Relaxed structures from a DFT study of SiMe3(NHSiMe3) adsorbed on fluorinated monoclinic ZrO2(-111), with 18.0 F per nm²

They can include metastable forms and reference structures, such as a clean host or a free molecule. Learned potentials proposed many of the starting structures, and made any amorphous part.

A slab (C6F48H19NO48Si2Zr36), relaxed in r2SCAN+rVV10 with the first 48 atoms held:
160
Lattice="11.9703 0 0 -4.9808 11.1149 0 0 0 35" pbc="T T F"
F 9.416 1.998 5.005
F 3.769 5.708 5.004
F -1.879 9.416 5
F 6.556 1.361 5.582
F 0.907 5.067 5.582
F 7.224 8.771 5.582
F 2.499 2.95 5.812
F 8.819 6.657 5.812
F 3.168 10.36 5.813
F -0.054 2.424 5.918
F 6.268 6.127 5.92
F 0.618 9.832 5.919
F 1.662 0.015 6.116
F 7.983 3.722 6.116
F 2.332 7.427 6.116
F 10.669 0.321 6.457
F 5.018 4.027 6.457
F -0.633 7.733 6.457
Zr 9.733 2.516 6.792
Zr 4.082 6.221 6.792
Zr -1.568 9.925 6.79
O 4.276 0.652 6.855
O -1.375 4.358 6.854
O 4.945 8.062 6.856
Zr 6.382 0.217 7.083
Zr 0.731 3.923 7.081
Zr 7.05 7.628 7.082
Zr 3.832 2.529 7.253
Zr -1.818 6.235 7.253
Zr 4.502 9.94 7.253
F 8.421 0.907 7.529
F 2.77 4.612 7.528
F -2.88 8.319 7.529
Zr 0.495 0.382 7.725
Zr 6.815 4.087 7.724
Zr 1.165 7.793 7.724
F 1.828 2.098 7.913
F 8.149 5.802 7.914
F 2.499 9.507 7.915
O 5.924 2.207 7.965
O 0.273 5.912 7.965
O 6.593 9.617 7.966
O -0.662 2.122 8.224
O 5.658 5.827 8.225
O 0.008 9.533 8.225
O 8.57 3.279 8.473
O 2.92 6.984 8.473
O -2.73 10.69 8.473
O 3.849 2.975 9.192
O -1.798 6.677 9.193
O 4.513 10.384 9.226
O 6.638 0.189 9.5
O 1.029 3.931 9.509
O 7.326 7.684 9.53
O 0.242 0.296 9.836
O 6.531 4.02 9.828
O 0.89 7.695 9.833
Zr 5.588 2.004 10.103
Zr -0.085 5.706 10.111
Zr 6.19 9.469 10.179
O 4.239 0.454 10.291
Zr -0.296 2.349 10.325
O -1.372 4.146 10.288
Zr 6.046 6.086 10.334
O 4.902 7.888 10.297
Zr 0.393 9.773 10.318
Zr 2.954 7.238 10.535
Zr -2.681 10.953 10.525
O 9.74 1.738 10.57
Zr 8.592 3.53 10.55
O 4.09 5.43 10.607
O -1.572 9.146 10.592
Zr 2.79 3.867 10.739
Zr -2.886 7.579 10.732
Zr 8.425 0.194 10.828
O 8.087 5.634 11.014
O 1.766 1.912 11.078
O 2.425 9.291 11.06
O 7.344 1.967 11.17
O 1.67 5.639 11.363
O -3.968 9.403 11.409
O 4.471 2.846 11.682
O -1.178 6.593 11.654
O 5.234 10.425 11.767
O 6.131 6.495 12.386
O 0.448 10.211 12.418
O -0.326 2.442 12.46
O 9.129 3.967 12.61
O 3.336 7.433 12.632
O 2.654 0.053 12.699
O 2.448 3.691 12.932
F 6.442 3.98 12.911
O -3.199 7.413 12.911
F 0.826 7.539 12.89
O 3.071 11.003 12.943
Zr 7.852 5.518 13.139
Zr 1.521 1.84 13.161
Zr 2.228 9.187 13.158
F 0.237 0.071 13.438
F -0.06 4.944 13.369
F 5.92 1.52 13.517
Zr 4.565 3.421 13.577
Zr -1.135 7.02 13.585
F 6.352 8.826 13.605
Zr -3.51 9.4 13.69
Zr 1.989 5.715 13.759
Zr 5.051 10.899 13.795
O -1.442 8.952 13.887
Zr -1.494 3.353 14.032
O 4.1 5.304 13.979
Zr -0.611 10.82 14.03
Zr 4.976 7.154 14.057
O 9.427 1.651 14.267
F 4.044 9.15 14.339
F 3.463 1.813 14.361
F -2.359 5.607 14.494
F 6.733 6.046 14.744
F 0.442 2.369 14.788
F 0.963 9.506 14.753
F 8.071 3.603 14.924
F 2.629 7.283 14.904
F 0.191 6.641 15.042
Zr 7.339 1.735 15.11
F -2.527 10.774 15.094
F 5.649 3.142 15.344
F 1.891 4.628 15.322
F -3.74 8.452 15.333
F 5.933 10.625 15.489
F 5.434 0.591 15.63
F 3.115 11.108 15.577
F -1.393 3.722 15.918
F 5.084 7.419 15.945
H 8.487 5.128 16.715
H 6.718 5.204 16.819
H 1.783 9.654 16.922
H 6.178 1.929 17.425
N 7.204 1.923 17.412
C 7.633 5.033 17.382
H 9.968 0.816 17.489
H 4.663 10.223 17.648
C 1.582 10.082 17.898
H 0.525 10.353 17.947
C 9.482 0.076 18.125
H 7.702 5.836 18.123
H 10.063 3.245 18.275
Si 7.666 0.387 18.368
Si 7.626 3.469 18.359
H 1.748 9.302 18.647
H 5.308 3.907 19.032
H 10.002 0.075 19.085
C 9.327 3.268 19.083
C 6.228 3.682 19.581
H 9.493 2.409 19.728
H 9.529 4.171 19.668
C 7.298 0.606 20.195
H 6.033 2.846 20.247
H 6.443 4.559 20.196
H 6.226 0.65 20.395
H 7.782 1.44 20.699
H 2.687 10.801 20.66

A slab (C6F48H19NO48Si2Zr36), relaxed in r2SCAN+rVV10 with the first 48 atoms held:
160
Lattice="11.9703 0 0 -4.9808 11.1149 0 0 0 35" pbc="T T F"
F 9.416 1.998 5.005
F 3.769 5.708 5.004
F -1.879 9.416 5
F 6.556 1.361 5.582
F 0.907 5.067 5.582
F 7.224 8.771 5.582
F 2.499 2.95 5.812
F 8.819 6.657 5.812
F 3.168 10.36 5.813
F -0.054 2.424 5.918
F 6.268 6.127 5.92
F 0.618 9.832 5.919
F 1.662 0.015 6.116
F 7.983 3.722 6.116
F 2.332 7.427 6.116
F 10.669 0.321 6.457
F 5.018 4.027 6.457
F -0.633 7.733 6.457
Zr 9.733 2.516 6.792
Zr 4.082 6.221 6.792
Zr -1.568 9.925 6.79
O 4.276 0.652 6.855
O -1.375 4.358 6.854
O 4.945 8.062 6.856
Zr 6.382 0.217 7.083
Zr 0.731 3.923 7.081
Zr 7.05 7.628 7.082
Zr 3.832 2.529 7.253
Zr -1.818 6.235 7.253
Zr 4.502 9.94 7.253
F 8.421 0.907 7.529
F 2.77 4.612 7.528
F -2.88 8.319 7.529
Zr 0.495 0.382 7.725
Zr 6.815 4.087 7.724
Zr 1.165 7.793 7.724
F 1.828 2.098 7.913
F 8.149 5.802 7.914
F 2.499 9.507 7.915
O 5.924 2.207 7.965
O 0.273 5.912 7.965
O 6.593 9.617 7.966
O -0.662 2.122 8.224
O 5.658 5.827 8.225
O 0.008 9.533 8.225
O 8.57 3.279 8.473
O 2.92 6.984 8.473
O -2.73 10.69 8.473
O 3.852 2.962 9.206
O -1.799 6.669 9.197
O 4.521 10.378 9.197
O 6.655 0.244 9.515
O 1.01 3.949 9.523
O 7.323 7.651 9.509
O 0.223 0.291 9.839
O 6.543 3.993 9.841
O 0.895 7.696 9.84
Zr 5.557 2.021 10.135
Zr -0.097 5.726 10.128
Zr 6.226 9.43 10.124
O 4.253 0.463 10.316
Zr -0.281 2.365 10.34
O -1.4 4.168 10.309
Zr 6.034 6.067 10.335
O 4.919 7.872 10.304
Zr 0.385 9.773 10.335
Zr 8.607 3.54 10.545
Zr 2.959 7.247 10.539
Zr -2.695 10.951 10.542
O 9.725 1.738 10.569
O 4.069 5.44 10.565
O -1.582 9.148 10.556
Zr 8.421 0.178 10.749
Zr -2.881 7.591 10.744
Zr 2.777 3.875 10.763
O 1.782 1.905 11.038
O 8.097 5.614 11.03
O 2.447 9.318 11.031
O 7.326 1.959 11.369
O 1.672 5.661 11.383
O -3.985 9.37 11.364
O 4.48 2.93 11.71
O -1.177 6.65 11.675
O 5.144 10.338 11.681
O -0.24 2.639 12.406
O 6.062 6.334 12.402
O 0.409 10.017 12.403
O 2.66 0.067 12.649
O 8.986 3.796 12.664
O 3.332 7.493 12.651
O 2.405 3.683 12.916
O -3.256 7.407 12.894
O 3.071 11.095 12.9
F 0.17 0.106 12.962
F 6.505 3.817 12.954
F 0.844 7.51 12.967
Zr 1.516 1.811 13.149
Zr 7.828 5.534 13.137
Zr 2.177 9.227 13.144
F -0.121 5.01 13.34
F 5.575 1.256 13.355
F 6.216 8.682 13.352
Zr -1.171 7.078 13.629
Zr 5.16 10.766 13.625
Zr 4.521 3.361 13.663
Zr 1.946 5.687 13.737
Zr 7.618 1.969 13.803
Zr -3.711 9.391 13.79
O 9.73 1.539 13.975
O 4.046 5.246 13.986
O -1.611 8.961 14.022
Zr -1.403 3.392 14.098
Zr 4.9 7.089 14.101
Zr -0.743 10.794 14.094
F 3.327 1.838 14.399
F -2.372 5.593 14.431
F 3.968 9.271 14.431
F 0.348 2.183 14.76
F 6.652 5.868 14.754
F 1.017 9.599 14.757
F 5.96 2.899 15.027
F 8.469 3.423 14.999
F 2.732 7.15 14.956
F -2.929 10.897 14.953
F 0.142 6.692 15.076
F 6.515 10.334 15.056
F 1.665 4.566 15.243
F 7.497 0.789 15.288
F 8.094 8.228 15.282
F 4.546 0.175 15.893
F -1.034 3.97 15.869
F 5.213 7.573 15.899
H 3.56 3.856 16.122
H 11.07 1.152 16.657
H 4.128 2.442 17.047
C 3.938 3.517 17.094
H 0.562 3.545 17.318
H 4.884 4.028 17.29
H 1.86 0.064 17.37
H 1.795 6.076 17.369
C 10.844 1.309 17.713
H 10.137 2.138 17.797
N 1.133 3.114 18.037
H 10.354 0.406 18.085
C 2.318 5.793 18.285
H 3.258 6.35 18.315
C 1.633 0.212 18.427
Si 2.606 3.949 18.361
Si 0.455 1.646 18.662
H -3.775 10.398 18.813
H 2.582 0.374 18.946
H 1.705 6.123 19.127
C 3.261 3.46 20.04
H 3.416 2.382 20.129
H 4.224 3.943 20.22
C 0.047 1.79 20.482
H -0.619 2.636 20.67
H 11.518 0.885 20.838
H 2.58 3.769 20.835
H 0.943 1.93 21.09

A slab (C6F48H19NO48Si2Zr36), relaxed in r2SCAN+rVV10 with the first 48 atoms held:
160
Lattice="11.9703 0 0 -4.9808 11.1149 0 0 0 35" pbc="T T F"
F 9.416 1.998 5.005
F 3.769 5.708 5.004
F -1.879 9.416 5
F 6.556 1.361 5.582
F 0.907 5.067 5.582
F 7.224 8.771 5.582
F 2.499 2.95 5.812
F 8.819 6.657 5.812
F 3.168 10.36 5.813
F -0.054 2.424 5.918
F 6.268 6.127 5.92
F 0.618 9.832 5.919
F 1.662 0.015 6.116
F 7.983 3.722 6.116
F 2.332 7.427 6.116
F 10.669 0.321 6.457
F 5.018 4.027 6.457
F -0.633 7.733 6.457
Zr 9.733 2.516 6.792
Zr 4.082 6.221 6.792
Zr -1.568 9.925 6.79
O 4.276 0.652 6.855
O -1.375 4.358 6.854
O 4.945 8.062 6.856
Zr 6.382 0.217 7.083
Zr 0.731 3.923 7.081
Zr 7.05 7.628 7.082
Zr 3.832 2.529 7.253
Zr -1.818 6.235 7.253
Zr 4.502 9.94 7.253
F 8.421 0.907 7.529
F 2.77 4.612 7.528
F -2.88 8.319 7.529
Zr 0.495 0.382 7.725
Zr 6.815 4.087 7.724
Zr 1.165 7.793 7.724
F 1.828 2.098 7.913
F 8.149 5.802 7.914
F 2.499 9.507 7.915
O 5.924 2.207 7.965
O 0.273 5.912 7.965
O 6.593 9.617 7.966
O -0.662 2.122 8.224
O 5.658 5.827 8.225
O 0.008 9.533 8.225
O 8.57 3.279 8.473
O 2.92 6.984 8.473
O -2.73 10.69 8.473
O 3.853 2.967 9.196
O -1.799 6.666 9.206
O 4.519 10.374 9.2
O 6.657 0.244 9.518
O 1.007 3.944 9.514
O 7.33 7.657 9.529
O 0.227 0.286 9.841
O 6.543 3.996 9.841
O 0.892 7.698 9.841
Zr 5.562 2.02 10.124
Zr -0.088 5.724 10.134
Zr 6.209 9.44 10.144
O 4.247 0.463 10.301
Zr -0.286 2.361 10.332
O -1.393 4.167 10.315
Zr 6.041 6.074 10.346
O 4.916 7.873 10.306
Zr 0.386 9.774 10.336
O 9.716 1.742 10.545
Zr 8.605 3.544 10.542
Zr 2.957 7.244 10.547
Zr -2.687 10.953 10.529
O 4.08 5.441 10.579
O -1.586 9.142 10.565
Zr 2.774 3.879 10.747
Zr 8.434 0.18 10.762
Zr -2.873 7.57 10.756
O 1.778 1.903 11.036
O 8.098 5.613 11.041
O 2.448 9.317 11.028
O 7.316 1.963 11.377
O 1.678 5.659 11.364
O -3.982 9.367 11.393
O 4.469 2.92 11.677
O -1.167 6.627 11.707
O 5.158 10.367 11.694
O -0.272 2.569 12.402
O 6.101 6.397 12.412
O 0.407 10.047 12.396
O 8.982 3.785 12.634
O 2.64 0.058 12.653
O 3.326 7.494 12.665
O 2.397 3.679 12.898
F 6.468 3.836 12.945
O -3.226 7.38 12.926
F 0.854 7.519 12.947
O 3.049 11.111 12.904
F 0.163 0.067 13.132
Zr 1.494 1.81 13.145
Zr 2.167 9.237 13.128
Zr 7.832 5.511 13.162
F 5.533 1.274 13.349
F -0.062 4.946 13.348
F 6.201 8.787 13.438
Zr 4.474 3.358 13.62
Zr -1.112 7.053 13.663
Zr -3.632 9.383 13.659
Zr 5.102 10.799 13.701
Zr 7.571 2.002 13.777
Zr 1.986 5.673 13.795
O 4.099 5.253 13.945
O 9.649 1.595 14.01
O -1.566 8.944 13.965
Zr -1.419 3.394 14.092
Zr 4.921 7.12 14.111
Zr -0.746 10.803 14.119
F 3.291 1.848 14.424
F -2.308 5.531 14.389
F 3.901 9.272 14.435
F 0.359 2.246 14.759
F 6.675 5.922 14.769
F 0.997 9.582 14.753
F 8.306 3.559 14.911
F 5.828 2.93 15.048
F 0.333 6.583 15.02
F 2.829 7.105 15.01
F -2.902 10.829 14.958
F 7.938 8.404 15.237
F 7.416 0.842 15.277
F 1.889 4.492 15.285
F 6.135 10.573 15.313
F 4.552 0.171 15.914
F -1.17 3.846 15.911
F 5.262 7.663 15.895
H -2.212 7.517 16.023
H 5.404 4.847 16.654
H -1.487 6.178 16.958
C -1.739 7.24 16.974
H -0.821 7.819 17.097
H 8.163 3.733 17.322
H 6.873 7.246 17.32
H -3.866 9.787 17.401
C 5.197 5 17.715
H 4.494 5.83 17.814
N 7.47 6.793 18.002
H 4.711 4.096 18.091
Si -3.026 7.633 18.305
C -3.322 9.475 18.296
H -2.383 10.034 18.325
C 7.963 3.889 18.383
Si 6.795 5.327 18.638
H 7.543 2.964 18.786
H 8.925 4.051 18.876
H -3.917 9.773 19.162
C -2.299 7.093 19.938
H -2.144 6.013 19.989
H -1.328 7.569 20.09
C 6.418 5.472 20.465
H 5.764 6.324 20.665
H 5.916 4.572 20.828
H -2.944 7.38 20.771
H 7.325 5.602 21.057

A slab (C6F48H19NO48Si2Zr36), relaxed in r2SCAN+rVV10 with the first 48 atoms held:
160
Lattice="11.9703 0 0 -4.9808 11.1149 0 0 0 35" pbc="T T F"
F 9.416 1.998 5.005
F 3.769 5.708 5.004
F -1.879 9.416 5
F 6.556 1.361 5.582
F 0.907 5.067 5.582
F 7.224 8.771 5.582
F 2.499 2.95 5.812
F 8.819 6.657 5.812
F 3.168 10.36 5.813
F -0.054 2.424 5.918
F 6.268 6.127 5.92
F 0.618 9.832 5.919
F 1.662 0.015 6.116
F 7.983 3.722 6.116
F 2.332 7.427 6.116
F 10.669 0.321 6.457
F 5.018 4.027 6.457
F -0.633 7.733 6.457
Zr 9.733 2.516 6.792
Zr 4.082 6.221 6.792
Zr -1.568 9.925 6.79
O 4.276 0.652 6.855
O -1.375 4.358 6.854
O 4.945 8.062 6.856
Zr 6.382 0.217 7.083
Zr 0.731 3.923 7.081
Zr 7.05 7.628 7.082
Zr 3.832 2.529 7.253
Zr -1.818 6.235 7.253
Zr 4.502 9.94 7.253
F 8.421 0.907 7.529
F 2.77 4.612 7.528
F -2.88 8.319 7.529
Zr 0.495 0.382 7.725
Zr 6.815 4.087 7.724
Zr 1.165 7.793 7.724
F 1.828 2.098 7.913
F 8.149 5.802 7.914
F 2.499 9.507 7.915
O 5.924 2.207 7.965
O 0.273 5.912 7.965
O 6.593 9.617 7.966
O -0.662 2.122 8.224
O 5.658 5.827 8.225
O 0.008 9.533 8.225
O 8.57 3.279 8.473
O 2.92 6.984 8.473
O -2.73 10.69 8.473
O 3.852 2.963 9.198
O -1.798 6.673 9.196
O 4.521 10.375 9.205
O 6.661 0.242 9.522
O 1.006 3.946 9.51
O 7.323 7.655 9.514
O 0.223 0.289 9.841
O 6.545 3.991 9.84
O 0.894 7.701 9.839
Zr 5.557 2.021 10.128
Zr -0.093 5.725 10.124
Zr 6.224 9.432 10.134
O 4.253 0.463 10.311
Zr -0.284 2.363 10.334
O -1.4 4.167 10.297
Zr 6.036 6.068 10.336
O 4.922 7.872 10.318
Zr 0.388 9.774 10.341
Zr 8.609 3.543 10.54
Zr 2.955 7.245 10.543
Zr -2.693 10.951 10.543
O 9.722 1.736 10.568
O 4.069 5.442 10.559
O -1.577 9.147 10.567
Zr 2.77 3.885 10.747
Zr -2.879 7.587 10.746
Zr 8.425 0.174 10.764
O 1.78 1.91 11.033
O 8.097 5.615 11.029
O 2.454 9.315 11.04
O 7.324 1.956 11.38
O 1.666 5.663 11.364
O -3.978 9.369 11.369
O 4.478 2.942 11.678
O -1.174 6.635 11.679
O 5.143 10.341 11.707
O -0.25 2.641 12.4
O 6.062 6.312 12.406
O 0.426 10.038 12.407
O 8.999 3.802 12.645
O 2.662 0.082 12.656
O 3.325 7.47 12.656
F 0.175 0.122 12.941
O 2.401 3.7 12.902
O -3.247 7.395 12.896
O 3.071 11.096 12.924
F 6.504 3.803 12.968
F 0.843 7.512 12.967
Zr 1.513 1.823 13.139
Zr 7.832 5.525 13.145
Zr 2.183 9.221 13.15
F 5.543 1.292 13.349
F 6.239 8.672 13.347
F -0.096 4.991 13.36
Zr 4.491 3.376 13.627
Zr -1.16 7.071 13.625
Zr 5.181 10.773 13.658
Zr 7.593 1.976 13.77
Zr 1.948 5.691 13.791
Zr -3.689 9.39 13.783
O 9.7 1.549 13.986
O 4.046 5.254 14.028
O -1.581 8.957 13.992
Zr -1.413 3.391 14.084
Zr 4.912 7.091 14.098
Zr -0.736 10.803 14.108
F 3.302 1.874 14.415
F -2.348 5.577 14.432
F 3.996 9.245 14.397
F 0.335 2.174 14.749
F 6.671 5.891 14.758
F 1.022 9.596 14.764
F 8.386 3.467 14.949
F 2.73 7.182 14.971
F 6.623 10.319 15.018
F -2.865 10.867 14.973
F 5.809 2.973 15.072
F 0.175 6.657 15.069
F 7.349 0.865 15.279
F 1.762 4.539 15.289
F 8.151 8.217 15.276
F 4.57 0.196 15.898
F -1.109 3.874 15.896
F 5.235 7.596 15.891
H 9.541 0.269 16.147
H 2.085 2 16.652
H 5.231 10.029 17.094
C 4.495 10.833 17.095
H 3.493 10.404 17.156
H -3.973 10.247 17.273
H 8.639 2.913 17.394
C 2.228 2.165 17.721
H -0.605 2.579 17.708
H 2.119 3.236 17.91
H 3.251 1.877 17.97
N -0.597 1.702 18.215
H 7.513 1.91 18.303
C 8.521 2.332 18.311
C -3.8 10.46 18.329
Si 9.816 0.995 18.44
H -2.788 10.127 18.578
Si 0.983 1.169 18.696
H 7.478 9.845 18.909
H 8.591 3.028 19.15
C 9.719 0.128 20.091
H 5.496 10.463 20.193
H 3.763 10.766 20.216
C 1.274 1.441 20.524
H 2.279 1.123 20.815
H 1.169 2.497 20.786
H 9.855 0.835 20.912
H 0.562 0.877 21.131

The free adsorbate (C6H19NSi2), relaxed in r2SCAN+rVV10:
28
C6H19NSi2
Si -0.111 1.577 -0.106
C 1.604 1.595 0.639
H 2.364 1.388 -0.117
H 1.823 2.57 1.08
H 1.713 0.851 1.432
C -0.222 2.821 -1.497
H -1.209 2.806 -1.965
H 0.52 2.616 -2.272
H -0.051 3.837 -1.132
C -1.345 2.036 1.226
H -1.319 1.323 2.053
H -2.364 2.041 0.83
H -1.142 3.028 1.636
C -1.118 -2.799 -1.099
Si -0.051 -1.572 -0.178
C 1.749 -1.995 -0.459
C -0.405 -1.663 1.657
N -0.434 0.011 -0.77
H -2.181 -2.614 -0.925
H -0.902 -3.821 -0.781
H -0.941 -2.75 -2.176
H 2 -1.946 -1.522
H 2.409 -1.301 0.066
H 1.982 -3.004 -0.107
H -0.15 -2.649 2.052
H -1.461 -1.479 1.863
H 0.175 -0.929 2.222
H -0.932 0.021 -1.649
